Relaxed structures: Pmn21 Ag3PSe4(010) on Cmcm BaZnOS(011)

2 cells of Ag3PSe4(010) on 2 of BaZnOS(011), with [100] along [100]; the film is strained by +4.2% and −1.4% in the plane and −1.8% along its normal. The learned potential PET-MAD placed the film on the substrate, for up to three pairs of terminations. DFT then relaxed up to 6 Å on each side of the interface, with the rest of the substrate held and the rest of the film rigid, and the same atoms of each slab alone.

The interface (48 Ag, 28 Ba, 28 O, 16 P, 28 S, 64 Se and 28 Zn atoms), relaxed in r2SCAN+rVV10:
240
Lattice="7.8639 0 0 0 14.2108 0 0 0 60.48" pbc="T T F"
S 1.968 3.307 7.304
S 5.9 3.307 7.304
Zn 0.001 4.496 7.372
Zn 3.933 4.496 7.372
Ba 0.001 11.599 7.439
Ba 3.933 11.599 7.439
O 1.964 13.232 7.92
O 5.896 13.232 7.92
S 1.967 9.196 8.082
S 5.899 9.196 8.082
O 0.001 6.119 8.272
O 3.933 6.119 8.272
Ba 0.001 1.097 8.642
Ba 3.933 1.097 8.642
Zn 0 8.024 8.614
Zn 3.932 8.024 8.614
Ba 1.967 5.762 9.904
Ba 5.899 5.762 9.904
Zn 1.965 12.954 9.862
Zn 5.897 12.954 9.862
S 3.93 11.865 10.456
S 7.862 11.865 10.456
O 1.962 0.555 10.606
O 5.894 0.555 10.606
O -0.001 7.764 10.665
O 3.931 7.764 10.665
S -0.001 3.387 10.912
S 3.931 3.387 10.912
Ba 1.965 9.505 11.406
Ba 5.897 9.505 11.406
Zn 1.965 2.336 11.479
Zn 5.897 2.336 11.479
Zn 0 7.189 12.569
Zn 3.932 7.189 12.569
Ba 0 14.197 12.615
Ba 3.932 14.197 12.615
S 1.966 6.087 13.092
S 5.898 6.087 13.092
O 1.966 1.878 13.403
O 5.898 1.878 13.403
O 0 8.984 13.403
O 3.932 8.984 13.403
S 1.966 11.88 13.714
S 5.898 11.88 13.714
Ba 0 3.771 14.191
Ba 3.932 3.771 14.191
Zn 0 10.779 14.237
Zn 3.932 10.779 14.237
Zn 1.966 1.39 15.321
Zn 5.898 1.39 15.321
Ba 1.966 8.398 15.367
Ba 5.898 8.398 15.367
S 0 0.288 15.844
S 3.932 0.288 15.844
O 1.966 3.185 16.156
O 5.898 3.185 16.156
O 0 10.29 16.156
O 3.932 10.29 16.156
S 0 6.082 16.467
S 3.932 6.082 16.467
Ba 1.966 12.183 16.944
Ba 5.898 12.183 16.944
Zn 1.966 4.98 16.99
Zn 5.898 4.98 16.99
Ba 0 2.599 18.12
Ba 3.932 2.599 18.12
Zn 0 9.802 18.074
Zn 3.932 9.802 18.074
S 1.966 8.7 18.597
S 5.898 8.7 18.597
O 1.966 4.492 18.908
O 5.898 4.492 18.908
O 0 11.597 18.908
O 3.932 11.597 18.908
S 1.966 0.283 19.22
S 5.898 0.283 19.22
Ba 0 6.384 19.697
Ba 3.932 6.384 19.697
Zn 0 13.392 19.743
Zn 3.932 13.392 19.743
Zn 1.957 4.057 20.836
Zn 5.893 4.059 20.837
Ba 1.97 11.032 20.869
Ba 5.904 11.034 20.854
S 3.922 3.005 21.4
S 7.855 3.001 21.402
O 0.042 12.749 21.629
O 3.909 12.775 21.632
O 1.964 5.826 21.69
O 5.894 5.836 21.68
S 0.025 8.746 21.903
S 3.933 8.753 21.913
Ba 1.945 0.674 22.409
Ba 5.862 0.669 22.397
Zn 5.907 7.656 22.439
Zn 1.984 7.631 22.466
Zn 0.012 12.527 23.611
Zn 3.895 12.518 23.587
Ba 3.941 5.289 23.714
Ba 7.852 5.302 23.711
O 7.817 0.209 23.925
O 3.909 0.196 23.997
S 5.923 11.269 24.115
O 5.929 7.261 24.333
O 2.011 7.216 24.372
S 1.976 11.46 24.463
S 5.853 2.923 25.014
S 1.912 2.874 25.136
Ba 0.043 8.847 25.059
Ba 3.986 8.798 25.102
Zn 7.787 1.538 25.258
Zn 3.928 1.579 25.271
Ag 5.327 12.441 26.091
Ag 2.392 11.993 26.896
Ag 0.551 3.74 27.146
Se 7.806 13.861 27.069
Se 0.118 6.337 27.18
Ag 4.622 3.67 27.25
Se 4.213 6.276 27.288
Se 4.189 0.043 27.392
Se 6.065 9.313 27.937
P 6.1 7.116 28.142
P 6.207 0.396 28.459
Se 6.543 2.533 28.697
Ag 2.131 7.37 28.711
Se 2.192 10.101 28.749
Ag 1.85 0.229 28.831
Se 2.437 2.912 28.843
Se 6.213 6.463 30.263
Se 6.202 13.358 30.281
Ag 6.203 10.416 30.39
P 2.278 10.876 30.832
P 2.295 3.797 30.864
Ag 6.172 3.977 30.866
Se 2.294 6.02 31.022
Se 2.309 13.099 31.042
Ag 0.164 0.497 31.66
Ag 4.431 0.494 31.676
Ag 0.164 7.602 31.66
Ag 4.431 7.6 31.676
Se 4.081 3.044 31.995
Se 0.472 3.068 31.978
Se 4.081 10.15 31.995
Se 0.472 10.174 31.978
Se 0.154 6.606 34.153
Se 4.406 6.616 34.18
Se 0.154 13.711 34.153
Se 4.406 13.722 34.18
Ag 4.087 4.041 34.484
Ag 0.493 4.057 34.477
Ag 4.087 11.146 34.484
Ag 0.493 11.162 34.477
Se 6.228 2.459 35.172
Se 6.228 9.564 35.172
P 6.219 0.23 35.273
P 6.219 7.336 35.273
Ag 2.25 0.06 35.652
Ag 2.25 7.166 35.652
Se 2.279 2.823 35.906
Se 2.279 9.928 35.906
Se 6.22 6.377 37.281
Se 6.22 13.483 37.281
Ag 6.18 3.609 37.543
Ag 6.18 10.715 37.543
P 2.284 3.779 37.914
P 2.284 10.884 37.914
Se 2.301 6.007 38.02
Se 2.301 13.112 38.02
Ag 0.164 0.497 38.697
Ag 4.431 0.494 38.713
Ag 0.164 7.602 38.697
Ag 4.431 7.6 38.713
Se 4.081 3.044 39.032
Se 0.472 3.068 39.014
Se 4.081 10.15 39.032
Se 0.472 10.174 39.014
Se 0.154 6.606 41.189
Se 4.406 6.616 41.216
Se 0.154 13.711 41.189
Se 4.406 13.722 41.216
Ag 4.087 4.041 41.521
Ag 0.493 4.057 41.514
Ag 4.087 11.146 41.521
Ag 0.493 11.162 41.514
Se 6.228 2.459 42.209
Se 6.228 9.564 42.209
P 6.219 0.23 42.31
P 6.219 7.336 42.31
Ag 2.25 0.06 42.689
Ag 2.25 7.166 42.689
Se 2.279 2.823 42.943
Se 2.279 9.928 42.943
Se 6.22 6.377 44.318
Se 6.22 13.483 44.318
Ag 6.18 3.609 44.58
Ag 6.18 10.715 44.58
P 2.284 3.779 44.95
P 2.284 10.884 44.95
Se 2.301 6.007 45.057
Se 2.301 13.112 45.057
Ag 0.164 0.497 45.733
Ag 4.431 0.494 45.75
Ag 0.164 7.602 45.733
Ag 4.431 7.6 45.75
Se 4.081 3.044 46.069
Se 0.472 3.068 46.051
Se 4.081 10.15 46.069
Se 0.472 10.174 46.051
Se 0.154 6.606 48.226
Se 0.154 13.711 48.226
Se 4.406 6.616 48.253
Se 4.406 13.722 48.253
Ag 4.087 4.041 48.558
Ag 0.493 4.057 48.55
Ag 4.087 11.146 48.558
Ag 0.493 11.162 48.55
Se 6.222 2.457 49.178
Se 6.222 9.562 49.178
P 6.22 0.224 49.315
P 6.22 7.329 49.315
Ag 2.274 0.112 49.865
Ag 2.274 7.217 49.865
Se 2.279 2.902 50.042
Se 2.279 10.008 50.042
Se 6.215 6.396 51.322
Se 6.215 13.501 51.322
Ag 6.214 3.434 51.629
Ag 6.214 10.54 51.629
Ag 0.282 0.832 52.114
Ag 4.288 0.839 52.095
P 2.28 3.848 52.094
Ag 0.282 7.938 52.114
Ag 4.288 7.944 52.095
P 2.28 10.954 52.094
Se 2.283 6.081 52.279
Se 2.283 13.187 52.279
Se 0.493 3.128 53.202
Se 4.068 3.128 53.201
Se 0.493 10.233 53.202
Se 4.068 10.233 53.201

The strained slab of Pmn21 Ag3PSe4(010) alone (48 Ag, 16 P and 64 Se atoms), relaxed in r2SCAN+rVV10:
128
Lattice="7.8639 0 0 0 14.2108 0 0 0 40.32" pbc="T T F"
Se 0.136 6.648 7.094
Se 4.406 6.664 7.091
Se 0.134 13.767 7.09
Se 4.403 13.756 7.097
Se 6.188 2.491 8.03
Se 6.218 9.597 8.029
P 6.2 0.25 8.205
Ag 0.314 4.339 8.169
Ag 4.203 4.363 8.167
P 6.205 7.356 8.204
Ag 4.226 11.445 8.162
Ag 0.34 11.467 8.17
Ag 2.268 6.959 8.629
Ag 2.266 14.064 8.63
Se 2.271 2.802 8.946
Se 2.274 9.906 8.945
Se 6.207 6.423 10.257
Se 6.209 13.527 10.257
Ag 6.187 3.658 10.43
Ag 6.19 10.76 10.429
P 2.272 3.755 10.947
P 2.273 10.86 10.947
Se 2.285 5.989 11.087
Se 2.285 13.094 11.087
Ag 0.151 0.484 11.71
Ag 4.418 0.482 11.727
Ag 0.151 7.589 11.71
Ag 4.418 7.587 11.727
Se 4.069 3.032 12.046
Se 0.46 3.055 12.028
Se 4.069 10.137 12.046
Se 0.46 10.161 12.028
Se 0.141 6.593 14.203
Se 4.394 6.604 14.23
Se 0.141 13.699 14.203
Se 4.394 13.709 14.23
Ag 0.481 4.044 14.528
Ag 4.074 4.028 14.535
Ag 0.481 11.149 14.528
Ag 4.074 11.134 14.535
Se 6.216 2.446 15.223
Se 6.216 9.552 15.223
P 6.207 0.218 15.324
P 6.207 7.323 15.324
Ag 2.238 0.048 15.703
Ag 2.238 7.153 15.703
Se 2.266 2.81 15.957
Se 2.266 9.916 15.957
Se 6.207 6.365 17.332
Se 6.207 13.47 17.332
Ag 6.168 3.597 17.594
Ag 6.168 10.702 17.594
P 2.272 3.766 17.964
P 2.272 10.871 17.964
Se 2.289 5.994 18.071
Se 2.289 13.099 18.071
Ag 0.151 0.484 18.747
Ag 0.151 7.589 18.747
Ag 4.418 0.482 18.764
Ag 4.418 7.587 18.764
Se 4.069 3.032 19.083
Se 0.46 3.055 19.065
Se 4.069 10.137 19.083
Se 0.46 10.161 19.065
Se 0.141 6.593 21.24
Se 0.141 13.699 21.24
Se 4.394 6.604 21.267
Se 4.394 13.709 21.267
Ag 0.481 4.044 21.564
Ag 4.074 4.028 21.572
Ag 0.481 11.149 21.564
Ag 4.074 11.134 21.572
Se 6.216 2.446 22.26
Se 6.216 9.552 22.26
P 6.207 0.218 22.361
P 6.207 7.323 22.361
Ag 2.238 0.048 22.74
Ag 2.238 7.153 22.74
Se 2.266 2.81 22.994
Se 2.266 9.916 22.994
Se 6.207 6.365 24.369
Se 6.207 13.47 24.369
Ag 6.168 3.597 24.631
Ag 6.168 10.702 24.631
P 2.272 3.766 25.001
P 2.272 10.871 25.001
Se 2.289 5.994 25.107
Se 2.289 13.099 25.107
Ag 0.151 0.484 25.784
Ag 4.418 0.482 25.8
Ag 0.151 7.589 25.784
Ag 4.418 7.587 25.8
Se 4.069 3.032 26.12
Se 0.46 3.055 26.102
Se 4.069 10.137 26.12
Se 0.46 10.161 26.102
Se 0.141 6.593 28.277
Se 4.394 6.604 28.304
Se 0.141 13.699 28.277
Se 4.394 13.709 28.304
Ag 0.481 4.044 28.601
Ag 4.074 4.028 28.609
Ag 0.481 11.149 28.601
Ag 4.074 11.134 28.609
Se 6.21 2.444 29.229
Se 6.21 9.55 29.229
P 6.208 0.211 29.366
P 6.208 7.317 29.366
Ag 2.261 0.099 29.916
Ag 2.261 7.204 29.916
Se 2.267 2.889 30.093
Se 2.267 9.995 30.093
Se 6.203 6.383 31.372
Se 6.203 13.489 31.372
Ag 6.202 3.422 31.679
Ag 6.202 10.527 31.679
Ag 4.276 0.826 32.146
P 2.268 3.835 32.145
Ag 4.276 7.931 32.146
P 2.268 10.941 32.145
Ag 0.269 0.82 32.165
Ag 0.269 7.925 32.165
Se 2.27 6.069 32.33
Se 2.27 13.174 32.33
Se 0.48 3.115 33.252
Se 4.055 3.115 33.251
Se 0.48 10.221 33.252
Se 4.055 10.221 33.251
